Relaxed structures from a DFT study of N at the Σ7 (321)[-111] symmetric tilt grain boundary in bcc Mo

They can include metastable forms and reference structures, such as a clean host or a free molecule. Learned potentials proposed many of the starting structures, and made any amorphous part.

A periodic cell (Mo150N), relaxed in r2SCAN with the first 20 atoms held:
151
Lattice="7.2764 6.8065 0 -6.3669 6.8065 0 0 0 25.7458" pbc="T T T"
Mo -0.894 1.156 0.536
Mo -4.533 7.961 0.536
Mo -1.804 7.962 0.536
Mo 0.925 7.962 0.536
Mo 3.654 7.962 0.536
Mo -1.869 3.673 0.943
Mo 0.859 3.672 0.943
Mo 3.588 3.673 0.943
Mo -0.05 10.479 0.943
Mo 2.678 10.479 0.943
Mo 0.036 1.312 23.963
Mo -3.602 8.119 23.963
Mo -0.873 8.119 23.963
Mo 1.855 8.119 23.963
Mo 4.584 8.119 23.963
Mo -2.767 5.698 24.999
Mo -0.039 5.698 24.999
Mo 2.69 5.698 24.999
Mo 5.419 5.698 24.999
Mo 1.78 12.504 24.999
Mo -5.461 5.99 2.041
Mo -2.733 5.99 2.04
Mo -0.004 5.991 2.041
Mo 2.726 5.99 2.039
Mo 5.455 5.99 2.039
Mo -0.005 1.674 2.899
Mo -3.643 8.479 2.893
Mo -0.915 8.479 2.895
Mo 1.817 8.48 2.893
Mo 4.543 8.481 2.897
Mo -3.63 4.058 3.633
Mo -0.903 4.059 3.634
Mo 1.828 4.057 3.632
Mo -1.811 10.864 3.632
Mo 0.919 10.865 3.632
Mo -4.555 6.488 4.535
Mo -1.827 6.487 4.535
Mo 0.903 6.488 4.534
Mo 3.63 6.489 4.533
Mo 6.36 6.491 4.534
Mo -1.824 2.12 5.372
Mo 0.903 2.12 5.366
Mo -2.731 8.925 5.365
Mo 0.005 8.924 5.356
Mo 2.726 8.927 5.371
Mo -2.72 4.536 6.193
Mo 0.009 4.534 6.186
Mo 2.737 4.537 6.186
Mo -0.897 11.345 6.181
Mo 1.828 11.343 6.188
Mo 0.004 0.169 7.046
Mo -3.629 6.971 7.043
Mo -0.897 6.968 7.044
Mo 1.827 6.974 7.045
Mo 4.554 6.98 7.045
Mo -0.909 2.595 7.916
Mo 1.823 2.592 7.899
Mo -1.779 9.388 7.862
Mo 0.923 9.396 7.908
Mo 3.643 9.395 7.918
Mo -4.534 5.001 8.702
Mo -1.798 4.989 8.709
Mo 0.923 5.004 8.709
Mo 3.662 5.027 8.686
Mo 0.018 11.818 8.696
Mo -2.696 7.436 9.544
Mo -5.439 7.459 9.555
Mo 0.033 7.451 9.564
Mo 2.739 7.458 9.573
Mo 5.481 7.478 9.577
Mo 2.874 3.029 10.331
Mo -2.726 3.044 10.516
Mo -0.865 9.857 10.489
Mo 1.835 9.85 10.515
Mo 0.026 3.048 10.581
Mo -3.668 5.44 11.115
Mo -0.961 5.462 11.126
Mo 4.537 5.453 11.098
Mo 0.897 12.264 11.11
Mo 1.795 5.377 11.155
N 1.66 3.262 11.952
Mo -4.516 7.95 12.078
Mo -1.78 7.918 12.093
Mo 0.943 7.906 12.111
Mo 3.663 7.9 12.105
Mo -0.924 1.066 12.155
Mo 5.421 5.701 13.435
Mo -2.793 5.753 13.437
Mo 1.772 12.523 13.441
Mo -0.065 5.773 13.45
Mo 2.706 5.764 13.467
Mo -1.822 3.21 13.784
Mo 0.876 3.235 13.835
Mo -2.689 9.978 13.792
Mo -0.005 9.986 13.774
Mo 2.738 9.999 13.796
Mo -4.591 7.691 14.912
Mo -1.847 7.684 14.926
Mo 0.891 7.681 14.935
Mo 3.624 7.681 14.914
Mo 6.345 7.674 14.939
Mo -3.654 5.164 15.781
Mo -0.934 5.163 15.791
Mo 1.796 5.159 15.787
Mo 4.532 5.155 15.784
Mo 0.896 11.964 15.783
Mo 2.692 2.775 16.519
Mo -0.94 9.586 16.513
Mo 1.795 9.585 16.512
Mo 4.522 9.588 16.523
Mo -0.043 2.779 16.55
Mo -5.462 7.139 17.422
Mo -2.74 7.146 17.417
Mo -0.007 7.142 17.422
Mo 2.726 7.142 17.421
Mo 5.45 7.138 17.42
Mo -1.831 4.698 18.26
Mo 0.902 4.697 18.26
Mo 3.633 4.694 18.255
Mo -0.005 11.499 18.256
Mo 2.723 11.501 18.255
Mo -0.92 2.27 19.071
Mo 1.809 2.271 19.075
Mo -1.831 9.078 19.07
Mo 0.899 9.077 19.069
Mo 3.625 9.075 19.071
Mo -3.643 6.63 19.931
Mo -0.915 6.632 19.93
Mo 1.815 6.629 19.93
Mo 4.544 6.629 19.93
Mo 0.906 13.435 19.928
Mo -2.729 4.194 20.797
Mo -0.001 4.195 20.797
Mo 2.729 4.195 20.798
Mo -0.909 11.002 20.795
Mo 1.82 11.001 20.797
Mo 0.904 1.783 21.577
Mo -2.733 8.59 21.579
Mo -0.006 8.589 21.576
Mo 2.723 8.589 21.577
Mo 5.451 8.588 21.578
Mo -4.555 6.113 22.438
Mo -1.827 6.113 22.439
Mo 0.903 6.113 22.439
Mo 3.631 6.112 22.439
Mo 6.36 6.111 22.439
Mo -0.923 3.731 23.408
Mo 1.806 3.732 23.407
Mo -1.832 10.537 23.409
Mo 0.896 10.538 23.408
Mo 3.624 10.537 23.408

A periodic cell (Mo150N), relaxed in r2SCAN with the first 20 atoms held:
151
Lattice="7.2764 6.8065 0 -6.3669 6.8065 0 0 0 25.7458" pbc="T T T"
Mo -0.894 1.156 0.536
Mo -4.533 7.961 0.536
Mo -1.804 7.962 0.536
Mo 0.925 7.962 0.536
Mo 3.654 7.962 0.536
Mo -1.869 3.673 0.943
Mo 0.859 3.672 0.943
Mo 3.588 3.673 0.943
Mo -0.05 10.479 0.943
Mo 2.678 10.479 0.943
Mo 0.036 1.312 23.963
Mo -3.602 8.119 23.963
Mo -0.873 8.119 23.963
Mo 1.855 8.119 23.963
Mo 4.584 8.119 23.963
Mo -2.767 5.698 24.999
Mo -0.039 5.698 24.999
Mo 2.69 5.698 24.999
Mo 5.419 5.698 24.999
Mo 1.78 12.504 24.999
Mo -5.482 5.988 2.041
Mo -2.754 5.989 2.041
Mo -0.024 5.989 2.041
Mo 2.704 5.987 2.04
Mo 5.433 5.989 2.042
Mo -0.029 1.669 2.895
Mo -3.665 8.475 2.896
Mo -0.938 8.475 2.896
Mo 1.79 8.475 2.897
Mo 4.518 8.476 2.896
Mo -3.661 4.053 3.629
Mo -0.932 4.053 3.63
Mo 1.797 4.053 3.631
Mo -1.841 10.86 3.631
Mo 0.888 10.86 3.631
Mo -4.591 6.482 4.533
Mo -1.863 6.48 4.534
Mo 0.865 6.482 4.534
Mo 3.592 6.48 4.533
Mo 6.323 6.48 4.532
Mo -1.865 2.111 5.365
Mo 0.867 2.11 5.364
Mo -2.771 8.918 5.366
Mo -0.046 8.918 5.368
Mo 2.681 8.918 5.368
Mo -2.766 4.528 6.189
Mo -0.038 4.526 6.185
Mo 2.688 4.526 6.185
Mo -0.949 11.332 6.186
Mo 1.782 11.331 6.186
Mo -0.043 0.154 7.038
Mo -3.679 6.963 7.045
Mo -0.953 6.965 7.046
Mo 1.77 6.965 7.044
Mo 4.499 6.961 7.039
Mo -0.956 2.576 7.899
Mo 1.777 2.576 7.9
Mo -1.866 9.386 7.907
Mo 0.856 9.388 7.91
Mo 3.588 9.384 7.902
Mo -4.59 4.99 8.703
Mo -1.865 4.993 8.702
Mo 0.857 4.995 8.699
Mo 3.583 4.993 8.697
Mo -0.046 11.797 8.695
Mo -5.49 7.432 9.542
Mo 5.409 7.439 9.542
Mo -2.762 7.439 9.562
Mo -0.05 7.445 9.568
Mo 2.678 7.455 9.553
Mo -0.067 3.022 10.443
Mo -2.784 3.032 10.482
Mo 2.671 3.031 10.488
Mo -0.966 9.848 10.512
Mo 1.773 9.843 10.498
Mo -3.695 5.422 11.125
Mo -0.979 5.4 11.143
Mo 1.729 5.426 11.114
Mo 4.458 5.426 11.09
Mo 0.839 12.235 11.1
Mo -0.961 1.053 12.038
Mo -4.587 7.9 12.068
Mo -1.851 7.924 12.123
Mo 0.884 7.92 12.103
Mo 3.618 7.898 12.1
Mo 0.801 3.333 13.216
Mo 5.393 5.68 13.411
Mo -2.812 5.791 13.45
Mo 2.692 5.783 13.409
Mo 1.752 12.542 13.424
Mo -0.082 5.813 13.459
Mo -1.854 3.249 13.655
Mo 2.737 10.022 13.74
Mo -2.777 9.975 13.754
Mo 0.024 9.984 13.778
Mo 6.338 7.698 14.831
Mo 0.935 7.707 14.932
Mo 3.651 7.687 14.911
Mo -4.545 7.751 14.915
N 1.737 3.052 14.995
Mo -1.809 7.701 14.957
Mo 1.823 5.12 15.73
Mo -3.643 5.166 15.771
Mo -0.936 5.204 15.783
Mo 4.579 5.185 15.783
Mo 0.929 11.991 15.764
Mo 0.029 2.808 16.406
Mo -0.869 9.605 16.526
Mo 1.836 9.595 16.506
Mo 4.561 9.598 16.484
Mo 2.876 2.769 16.684
Mo -2.693 7.135 17.432
Mo 0.048 7.141 17.421
Mo -5.422 7.16 17.4
Mo 2.766 7.153 17.407
Mo 5.505 7.174 17.384
Mo -1.782 4.688 18.24
Mo 0.947 4.702 18.246
Mo 2.759 11.508 18.248
Mo 3.686 4.732 18.264
Mo 0.039 11.521 18.252
Mo -0.888 2.285 19.044
Mo 1.837 2.279 19.079
Mo -1.761 9.079 19.11
Mo 0.94 9.085 19.068
Mo 3.663 9.084 19.058
Mo -3.612 6.634 19.927
Mo -0.881 6.632 19.927
Mo 1.845 6.637 19.928
Mo 4.58 6.651 19.924
Mo 0.934 13.447 19.92
Mo -2.701 4.198 20.788
Mo 0.024 4.197 20.793
Mo 2.758 4.204 20.796
Mo -0.878 11.011 20.798
Mo 1.846 11.009 20.793
Mo 0.918 1.791 21.575
Mo -2.716 8.594 21.578
Mo 0.024 8.592 21.586
Mo 2.746 8.595 21.573
Mo 5.471 8.593 21.573
Mo -4.539 6.117 22.434
Mo -1.81 6.115 22.435
Mo 0.919 6.116 22.435
Mo 3.647 6.118 22.436
Mo 6.377 6.121 22.434
Mo -0.912 3.734 23.404
Mo 1.816 3.733 23.407
Mo -1.821 10.542 23.408
Mo 0.907 10.542 23.406
Mo 3.635 10.54 23.404

A periodic cell (Mo150N), relaxed in r2SCAN with the first 20 atoms held:
151
Lattice="7.2764 6.8065 0 -6.3669 6.8065 0 0 0 25.7458" pbc="T T T"
Mo -0.894 1.156 0.536
Mo -4.533 7.961 0.536
Mo -1.804 7.962 0.536
Mo 0.925 7.962 0.536
Mo 3.654 7.962 0.536
Mo -1.869 3.673 0.943
Mo 0.859 3.672 0.943
Mo 3.588 3.673 0.943
Mo -0.05 10.479 0.943
Mo 2.678 10.479 0.943
Mo 0.036 1.312 23.963
Mo -3.602 8.119 23.963
Mo -0.873 8.119 23.963
Mo 1.855 8.119 23.963
Mo 4.584 8.119 23.963
Mo -2.767 5.698 24.999
Mo -0.039 5.698 24.999
Mo 2.69 5.698 24.999
Mo 5.419 5.698 24.999
Mo 1.78 12.504 24.999
Mo -5.471 5.996 2.039
Mo -2.743 5.996 2.037
Mo -0.015 5.996 2.037
Mo 2.714 5.997 2.037
Mo 5.443 5.996 2.035
Mo -0.017 1.682 2.892
Mo -3.655 8.488 2.891
Mo -0.927 8.488 2.892
Mo 1.801 8.488 2.891
Mo 4.53 8.488 2.893
Mo -3.646 4.067 3.628
Mo -0.919 4.068 3.628
Mo 1.81 4.068 3.626
Mo -1.827 10.875 3.628
Mo 0.902 10.874 3.628
Mo -4.573 6.5 4.529
Mo -1.846 6.501 4.529
Mo 0.883 6.5 4.527
Mo 3.613 6.501 4.528
Mo 6.343 6.501 4.53
Mo -1.843 2.134 5.363
Mo 0.885 2.134 5.362
Mo -2.753 8.941 5.36
Mo -0.023 8.941 5.361
Mo 2.704 8.943 5.363
Mo -2.743 4.551 6.183
Mo -0.015 4.551 6.179
Mo 2.714 4.553 6.178
Mo -0.921 11.359 6.179
Mo 1.806 11.359 6.181
Mo -0.016 0.186 7.037
Mo -3.656 6.992 7.038
Mo -0.925 6.994 7.032
Mo 1.801 6.993 7.035
Mo 4.53 6.994 7.035
Mo -0.926 2.613 7.902
Mo 1.804 2.61 7.899
Mo -1.833 9.419 7.894
Mo 0.891 9.419 7.902
Mo 3.617 9.421 7.9
Mo -4.56 5.027 8.694
Mo -1.833 5.024 8.692
Mo 0.894 5.031 8.683
Mo 3.622 5.027 8.676
Mo -0.01 11.83 8.683
Mo -2.721 7.479 9.534
Mo -0.008 7.488 9.548
Mo 5.439 7.485 9.536
Mo -5.467 7.487 9.559
Mo 2.718 7.493 9.55
Mo -2.735 3.061 10.495
Mo 0.001 3.062 10.483
Mo 2.753 3.082 10.469
Mo -0.906 9.879 10.497
Mo 1.815 9.864 10.501
Mo -3.683 5.455 11.107
Mo -0.956 5.47 11.092
Mo 1.771 5.474 11.078
Mo 4.502 5.491 11.075
Mo 0.859 12.257 11.087
Mo -4.392 7.936 12.023
Mo -0.929 1.138 12.066
Mo -1.75 7.931 12.107
Mo 0.941 7.92 12.109
Mo 3.649 7.913 12.117
Mo 5.358 5.645 13.409
Mo -2.755 5.716 13.425
Mo -0.025 5.682 13.415
Mo 2.689 5.65 13.403
Mo 1.736 12.561 13.42
N 0.572 1.105 13.505
Mo -1.898 3.228 13.787
Mo -2.703 9.96 13.834
Mo 0.034 9.982 13.798
Mo 2.724 10.003 13.787
Mo 0.89 3.164 13.9
Mo -1.78 7.65 14.935
Mo 0.914 7.641 14.914
Mo 3.618 7.642 14.913
Mo 6.325 7.654 14.909
Mo -4.434 7.615 15.034
Mo -3.633 5.134 15.773
Mo -0.907 5.144 15.78
Mo 1.82 5.14 15.774
Mo 4.55 5.145 15.78
Mo 0.908 11.941 15.777
Mo -0.007 2.756 16.526
Mo 2.739 2.763 16.544
Mo -0.91 9.564 16.524
Mo 1.811 9.56 16.512
Mo 4.54 9.558 16.503
Mo -5.454 7.121 17.42
Mo 0.021 7.119 17.421
Mo 2.745 7.125 17.415
Mo 5.458 7.124 17.426
Mo -2.694 7.113 17.451
Mo -1.805 4.672 18.255
Mo 0.924 4.681 18.26
Mo 3.65 4.681 18.263
Mo 0.014 11.481 18.26
Mo 2.74 11.479 18.253
Mo -0.909 2.253 19.08
Mo 1.823 2.255 19.079
Mo -1.811 9.061 19.08
Mo 0.914 9.062 19.072
Mo 3.638 9.061 19.072
Mo -3.631 6.614 19.931
Mo -0.896 6.613 19.938
Mo 1.828 6.616 19.932
Mo 4.556 6.615 19.932
Mo 0.916 13.421 19.935
Mo -2.718 4.185 20.799
Mo 0.011 4.184 20.8
Mo 2.74 4.183 20.799
Mo -0.897 10.991 20.799
Mo 1.831 10.991 20.8
Mo 0.912 1.772 21.581
Mo -2.724 8.58 21.58
Mo 0.005 8.58 21.579
Mo 2.732 8.58 21.576
Mo 5.46 8.581 21.576
Mo -4.548 6.105 22.442
Mo -1.821 6.107 22.44
Mo 0.91 6.105 22.442
Mo 3.638 6.107 22.439
Mo 6.368 6.106 22.437
Mo -0.918 3.728 23.409
Mo 1.811 3.728 23.412
Mo -1.828 10.536 23.411
Mo 0.901 10.535 23.41
Mo 3.63 10.534 23.41

A periodic cell (Mo150N), relaxed in r2SCAN with the first 20 atoms held:
151
Lattice="7.2764 6.8065 0 -6.3669 6.8065 0 0 0 25.7458" pbc="T T T"
Mo -0.894 1.156 0.536
Mo -4.533 7.961 0.536
Mo -1.804 7.962 0.536
Mo 0.925 7.962 0.536
Mo 3.654 7.962 0.536
Mo -1.869 3.673 0.943
Mo 0.859 3.672 0.943
Mo 3.588 3.673 0.943
Mo -0.05 10.479 0.943
Mo 2.678 10.479 0.943
Mo 0.036 1.312 23.963
Mo -3.602 8.119 23.963
Mo -0.873 8.119 23.963
Mo 1.855 8.119 23.963
Mo 4.584 8.119 23.963
Mo -2.767 5.698 24.999
Mo -0.039 5.698 24.999
Mo 2.69 5.698 24.999
Mo 5.419 5.698 24.999
Mo 1.78 12.504 24.999
Mo -5.473 5.994 2.039
Mo -2.745 5.995 2.039
Mo -0.014 5.994 2.04
Mo 2.714 5.994 2.039
Mo 5.442 5.994 2.04
Mo -0.02 1.678 2.895
Mo -3.657 8.485 2.893
Mo -0.928 8.485 2.894
Mo 1.801 8.485 2.894
Mo 4.529 8.484 2.895
Mo -3.649 4.063 3.63
Mo -0.919 4.065 3.627
Mo 1.812 4.064 3.629
Mo -1.828 10.871 3.632
Mo 0.899 10.87 3.631
Mo -4.578 6.496 4.53
Mo -1.848 6.495 4.53
Mo 0.882 6.496 4.532
Mo 3.61 6.495 4.533
Mo 6.338 6.495 4.532
Mo -1.847 2.129 5.37
Mo 0.882 2.129 5.362
Mo -2.755 8.935 5.365
Mo -0.024 8.933 5.364
Mo 2.702 8.935 5.367
Mo -2.746 4.547 6.18
Mo -0.014 4.543 6.177
Mo 2.711 4.545 6.188
Mo 1.8 11.348 6.184
Mo -0.93 11.354 6.187
Mo -0.022 0.175 7.041
Mo -3.661 6.985 7.032
Mo -0.928 6.987 7.038
Mo 1.8 6.983 7.043
Mo 4.526 6.984 7.044
Mo -0.931 2.595 7.896
Mo 1.793 2.603 7.9
Mo -1.832 9.408 7.896
Mo 0.889 9.411 7.907
Mo 3.611 9.403 7.91
Mo -4.562 5.011 8.689
Mo -1.84 5.004 8.669
Mo 0.891 5.019 8.693
Mo 3.621 5.02 8.706
Mo -0.014 11.821 8.694
Mo -5.461 7.459 9.546
Mo -2.742 7.481 9.534
Mo 0.002 7.468 9.562
Mo 2.726 7.477 9.567
Mo 5.454 7.482 9.56
Mo 0.02 3.042 10.525
Mo 2.791 3.008 10.455
Mo -2.735 3.061 10.509
Mo -0.905 9.859 10.51
Mo 1.817 9.865 10.513
Mo 1.779 5.423 11.132
Mo -3.683 5.467 11.09
Mo -1.024 5.538 11.061
Mo 4.504 5.451 11.101
Mo 0.873 12.269 11.093
Mo -0.904 1.062 12.098
N 0.32 4.292 12.086
Mo -4.504 7.893 12.109
Mo -1.797 7.924 12.126
Mo 0.934 7.939 12.124
Mo 3.666 7.919 12.111
Mo -2.761 5.684 13.434
Mo 5.443 5.694 13.426
Mo 1.8 12.483 13.42
Mo -0.043 5.767 13.452
Mo 2.747 5.765 13.463
Mo 0.945 3.177 13.744
Mo -2.712 9.991 13.799
Mo 0.031 9.978 13.815
Mo 2.756 9.968 13.807
Mo -1.837 3.152 13.88
Mo -4.532 7.624 14.93
Mo 3.659 7.649 14.938
Mo -1.825 7.661 14.926
Mo 6.4 7.662 14.912
Mo 0.92 7.681 14.951
Mo 4.565 5.148 15.787
Mo -3.629 5.151 15.789
Mo -0.894 5.153 15.787
Mo 1.825 5.154 15.77
Mo 0.922 11.952 15.781
Mo 0.016 2.76 16.514
Mo 2.725 2.764 16.509
Mo -0.913 9.573 16.521
Mo 1.824 9.571 16.521
Mo 4.557 9.569 16.509
Mo -5.435 7.128 17.419
Mo -2.707 7.129 17.422
Mo 0.019 7.129 17.424
Mo 2.754 7.129 17.427
Mo 5.484 7.13 17.418
Mo -1.802 4.682 18.26
Mo 0.926 4.683 18.254
Mo 3.655 4.684 18.252
Mo 0.02 11.489 18.257
Mo 2.748 11.49 18.259
Mo -0.901 2.261 19.07
Mo 1.829 2.263 19.069
Mo -1.811 9.069 19.07
Mo 0.919 9.067 19.073
Mo 3.647 9.066 19.074
Mo -3.626 6.623 19.929
Mo -0.896 6.622 19.931
Mo 1.831 6.62 19.931
Mo 4.562 6.621 19.93
Mo 0.923 13.43 19.928
Mo -2.713 4.189 20.798
Mo 0.015 4.188 20.797
Mo 2.743 4.189 20.797
Mo -0.896 10.996 20.796
Mo 1.833 10.997 20.797
Mo 0.915 1.777 21.577
Mo -2.724 8.585 21.577
Mo 0.006 8.585 21.577
Mo 2.736 8.584 21.576
Mo 5.463 8.585 21.578
Mo -4.547 6.11 22.438
Mo -1.818 6.111 22.439
Mo 0.911 6.11 22.439
Mo 3.64 6.11 22.439
Mo 6.368 6.109 22.439
Mo -0.916 3.73 23.409
Mo 1.812 3.73 23.409
Mo -1.826 10.536 23.41
Mo 0.902 10.536 23.409
Mo 3.631 10.536 23.407

A periodic cell (Mo150N), relaxed in r2SCAN with the first 20 atoms held:
151
Lattice="7.2764 6.8065 0 -6.3669 6.8065 0 0 0 25.7458" pbc="T T T"
Mo -0.894 1.156 0.536
Mo -4.533 7.961 0.536
Mo -1.804 7.962 0.536
Mo 0.925 7.962 0.536
Mo 3.654 7.962 0.536
Mo -1.869 3.673 0.943
Mo 0.859 3.672 0.943
Mo 3.588 3.673 0.943
Mo -0.05 10.479 0.943
Mo 2.678 10.479 0.943
Mo 0.036 1.312 23.963
Mo -3.602 8.119 23.963
Mo -0.873 8.119 23.963
Mo 1.855 8.119 23.963
Mo 4.584 8.119 23.963
Mo -2.767 5.698 24.999
Mo -0.039 5.698 24.999
Mo 2.69 5.698 24.999
Mo 5.419 5.698 24.999
Mo 1.78 12.504 24.999
Mo -5.465 5.999 2.04
Mo -2.736 5.999 2.04
Mo -0.005 5.999 2.039
Mo 2.724 5.999 2.04
Mo 5.451 5.998 2.039
Mo -0.009 1.687 2.892
Mo -3.646 8.494 2.892
Mo -0.917 8.493 2.893
Mo 1.811 8.494 2.895
Mo 4.539 8.493 2.893
Mo -3.637 4.073 3.629
Mo -0.907 4.072 3.631
Mo 1.824 4.073 3.631
Mo -1.814 10.88 3.631
Mo 0.912 10.88 3.632
Mo -4.56 6.508 4.533
Mo -1.832 6.508 4.53
Mo 0.897 6.508 4.53
Mo 3.626 6.508 4.532
Mo 6.354 6.508 4.534
Mo -1.831 2.143 5.365
Mo 0.904 2.143 5.361
Mo -2.732 8.949 5.364
Mo 2.718 8.95 5.367
Mo -0.009 8.95 5.369
Mo -2.726 4.562 6.184
Mo 0.006 4.561 6.18
Mo 2.736 4.563 6.182
Mo -0.905 11.369 6.186
Mo 1.821 11.368 6.186
Mo 0.004 0.2 7.042
Mo -3.636 7.005 7.04
Mo -0.907 7.005 7.04
Mo 1.822 7.006 7.044
Mo 4.548 7.004 7.046
Mo -0.898 2.621 7.886
Mo 1.839 2.62 7.89
Mo -1.813 9.431 7.911
Mo 0.909 9.431 7.918
Mo 3.638 9.432 7.912
Mo -4.542 5.04 8.691
Mo -1.813 5.035 8.676
Mo 0.924 5.047 8.678
Mo 3.659 5.04 8.694
Mo 0.013 11.846 8.697
Mo -5.434 7.492 9.56
Mo -2.703 7.496 9.558
Mo 0.003 7.497 9.565
Mo 2.736 7.497 9.565
Mo 5.489 7.516 9.558
Mo 0.077 3.094 10.421
Mo -2.748 3.069 10.454
Mo 2.778 3.087 10.513
Mo -0.884 9.883 10.53
Mo 1.833 9.878 10.517
Mo -0.95 5.45 11.086
Mo -3.665 5.468 11.102
Mo 1.822 5.521 11.065
Mo 4.545 5.516 11.098
Mo 0.886 12.297 11.098
Mo -0.833 1.23 12.134
Mo -4.458 7.91 12.097
Mo -1.756 7.912 12.128
Mo 0.953 7.89 12.133
Mo 3.7 7.946 12.131
N -0.49 3.509 12.416
Mo -0.062 5.607 13.401
Mo -2.808 5.721 13.439
Mo 2.698 5.654 13.405
Mo 5.428 5.697 13.421
Mo 1.76 12.52 13.423
Mo 0.995 3.111 13.814
Mo -2.677 9.947 13.812
Mo 0.023 9.97 13.813
Mo 2.725 9.974 13.822
Mo -1.884 3.207 13.91
Mo -4.552 7.619 14.943
Mo -1.818 7.622 14.927
Mo 0.885 7.622 14.907
Mo 3.602 7.628 14.924
Mo 6.334 7.654 14.928
Mo -3.667 5.133 15.797
Mo -0.925 5.133 15.797
Mo 1.807 5.121 15.764
Mo 4.538 5.127 15.771
Mo 0.896 11.937 15.778
Mo -0.029 2.744 16.533
Mo 2.717 2.736 16.525
Mo -0.927 9.549 16.514
Mo 1.792 9.548 16.518
Mo 4.505 9.547 16.545
Mo -5.464 7.113 17.424
Mo -2.727 7.109 17.427
Mo 0.003 7.107 17.418
Mo 2.724 7.103 17.416
Mo 5.452 7.109 17.417
Mo -1.822 4.669 18.263
Mo 0.913 4.665 18.254
Mo 3.638 4.665 18.252
Mo -0.003 11.473 18.254
Mo 2.721 11.476 18.262
Mo -0.916 2.248 19.077
Mo 1.814 2.247 19.075
Mo -1.824 9.052 19.072
Mo 0.902 9.052 19.07
Mo 3.63 9.051 19.071
Mo -3.641 6.61 19.932
Mo -0.909 6.609 19.931
Mo 1.819 6.608 19.928
Mo 4.546 6.608 19.927
Mo 0.905 13.418 19.93
Mo -2.727 4.179 20.8
Mo 0.004 4.179 20.799
Mo 2.733 4.179 20.798
Mo -0.907 10.985 20.797
Mo 1.82 10.985 20.799
Mo 0.907 1.769 21.578
Mo -2.731 8.575 21.578
Mo -0.002 8.575 21.578
Mo 2.725 8.573 21.577
Mo 5.453 8.575 21.578
Mo -4.555 6.104 22.44
Mo -1.825 6.104 22.441
Mo 0.904 6.104 22.441
Mo 3.632 6.102 22.441
Mo 6.36 6.103 22.439
Mo -0.92 3.727 23.41
Mo 1.808 3.726 23.412
Mo -1.831 10.533 23.41
Mo 0.898 10.533 23.409
Mo 3.627 10.533 23.411
